Relaxed structures: Pm-3m VRh3(111) on P-31m SrSb2O6(11-20)

2 cells of VRh3(111) on 1 of SrSb2O6(11-20), with [10-1] along [0001]; the film is strained by +0.3% and −0.8% in the plane and +0.3% along its normal. The learned potential PET-MAD placed the film on the substrate, for up to three pairs of terminations. DFT then relaxed up to 6 Å on each side of the interface, with the rest of the substrate held and the rest of the film rigid, and the same atoms of each slab alone.

The interface (42 O, 36 Rh, 14 Sb, 7 Sr and 12 V atoms), relaxed in r2SCAN+rVV10:
111
Lattice="5.3474 0 0 0 9.1558 0 0 0 44.8" pbc="T T F"
O 1.588 1.703 7.218
O 1.588 7.448 7.215
O 1.15 4.577 7.8
Sr 0.118 9.154 8.231
Sb 2.303 3.039 8.282
Sb 2.304 6.115 8.28
O 3.579 4.576 8.546
O 3.697 1.841 9.208
O 3.698 7.312 9.207
O 1.461 2.849 10.042
O 1.457 6.308 10.037
O 1.571 -0.001 10.249
Sr 5.216 4.577 10.804
Sb 2.681 1.53 10.905
Sb 2.68 7.623 10.904
O 3.814 9.153 11.507
O 3.788 2.849 11.905
O 3.786 6.303 11.904
O 1.566 1.726 12.559
O 1.566 7.43 12.559
O 1.566 4.578 12.904
Sr 0 0 13.555
Sb 2.674 3.052 13.555
Sb 2.674 6.104 13.555
O 3.781 4.578 14.205
O 3.781 1.726 14.551
O 3.781 7.43 14.551
O 1.566 2.852 15.202
O 1.566 6.303 15.202
O 1.566 0 15.547
Sb 2.674 1.526 16.198
Sr 0 4.578 16.198
Sb 2.674 7.63 16.198
O 3.781 0 16.849
O 3.781 2.852 17.194
O 3.781 6.303 17.194
O 1.566 1.726 17.845
O 1.566 7.43 17.845
O 1.566 4.578 18.19
Sr 0 0 18.841
Sb 2.674 3.052 18.841
Sb 2.674 6.104 18.841
O 3.781 4.578 19.491
O 3.76 1.708 19.825
O 3.745 7.441 19.844
O 1.591 2.9 20.516
O 1.548 6.281 20.474
O 1.48 0.02 20.921
Sb 2.681 1.554 21.482
Sb 2.62 7.61 21.48
Sr 0.007 4.637 21.654
O 3.729 9.141 22.048
O 3.974 2.694 22.545
O 3.799 6.459 22.582
O 1.694 1.758 23.149
O 1.476 7.308 23.068
O 1.809 4.489 23.43
Sr 0.102 0.013 23.631
Sb 2.908 3.036 24.214
Sb 2.667 6.096 24.226
O 4.184 4.731 24.554
O 4.131 7.962 25.409
O 0.314 1.585 25.5
Rh 4.444 4.923 26.693
Rh 0.387 7.318 26.731
Rh 1.666 0.463 26.785
Rh 4.36 0.466 26.771
Rh 2.984 2.738 26.755
V 0.358 2.783 26.838
Rh 1.759 5.088 26.778
V 2.97 7.448 26.759
V 3.056 4.311 28.792
V 0.384 8.849 28.835
Rh 1.693 2.038 28.928
Rh 4.376 2.015 28.897
Rh 0.367 4.336 28.941
Rh 1.658 6.616 28.933
Rh 4.336 6.567 28.865
Rh 3.015 8.886 28.88
Rh 0.358 1.255 31.088
Rh 1.7 3.54 31.09
Rh 4.372 3.544 31.078
V 0.354 5.839 31.125
Rh 3.033 5.84 31.071
Rh 1.698 8.129 31.078
Rh 4.374 8.124 31.062
V 3.032 1.263 31.175
V 0.365 2.79 33.193
V 3.039 7.368 33.193
Rh 1.699 0.502 33.255
Rh 4.366 0.501 33.253
Rh 3.033 2.788 33.254
Rh 1.693 5.079 33.253
Rh 4.373 5.08 33.255
Rh 0.359 7.365 33.254
Rh 1.69 2.038 35.419
Rh 4.376 2.036 35.418
Rh 0.358 4.317 35.42
Rh 1.702 6.614 35.418
Rh 4.364 6.616 35.419
Rh 3.032 8.895 35.42
V 3.028 4.326 35.553
V 0.355 8.903 35.553
V 3.039 1.279 37.42
V 0.365 5.857 37.42
Rh 0.363 1.26 37.581
Rh 1.717 3.585 37.58
Rh 4.343 3.578 37.579
Rh 3.037 5.838 37.581
Rh 1.67 8.155 37.579
Rh 4.39 8.162 37.58

The strained slab of Pm-3m VRh3(111) alone (36 Rh and 12 V atoms), relaxed in r2SCAN+rVV10:
48
Lattice="5.3474 0 0 0 9.1558 0 0 0 24" pbc="T T F"
Rh 1.689 0.469 6.587
Rh 4.41 0.47 6.587
Rh 3.049 2.789 6.587
Rh 1.736 5.048 6.587
Rh 4.363 5.047 6.587
Rh 0.375 7.367 6.587
V 0.373 2.788 6.746
V 3.046 7.366 6.746
V 3.05 4.299 8.581
V 0.376 8.877 8.581
Rh 1.711 2.018 8.748
Rh 4.386 2.018 8.749
Rh 0.376 4.307 8.745
Rh 1.712 6.596 8.749
Rh 4.385 6.596 8.748
Rh 3.049 8.884 8.745
Rh 0.375 1.258 10.912
Rh 1.714 3.55 10.91
Rh 4.385 3.551 10.911
Rh 3.049 5.836 10.912
Rh 1.711 8.129 10.911
Rh 4.388 8.128 10.91
V 3.048 1.267 10.982
V 0.374 5.845 10.982
V 0.381 2.793 13.025
V 3.054 7.371 13.025
Rh 1.715 0.505 13.086
Rh 4.381 0.504 13.084
Rh 3.048 2.791 13.085
Rh 1.708 5.082 13.084
Rh 4.388 5.083 13.086
Rh 0.375 7.368 13.085
Rh 4.391 2.039 15.25
Rh 1.717 6.617 15.25
Rh 1.705 2.041 15.251
Rh 0.374 4.32 15.252
Rh 4.379 6.619 15.251
Rh 3.047 8.898 15.252
V 3.043 4.329 15.385
V 0.37 8.906 15.385
V 3.054 1.282 17.252
V 0.38 5.86 17.252
Rh 0.379 1.263 17.413
Rh 1.732 3.588 17.412
Rh 4.359 3.58 17.41
Rh 3.052 5.841 17.413
Rh 1.685 8.158 17.41
Rh 4.406 8.165 17.412
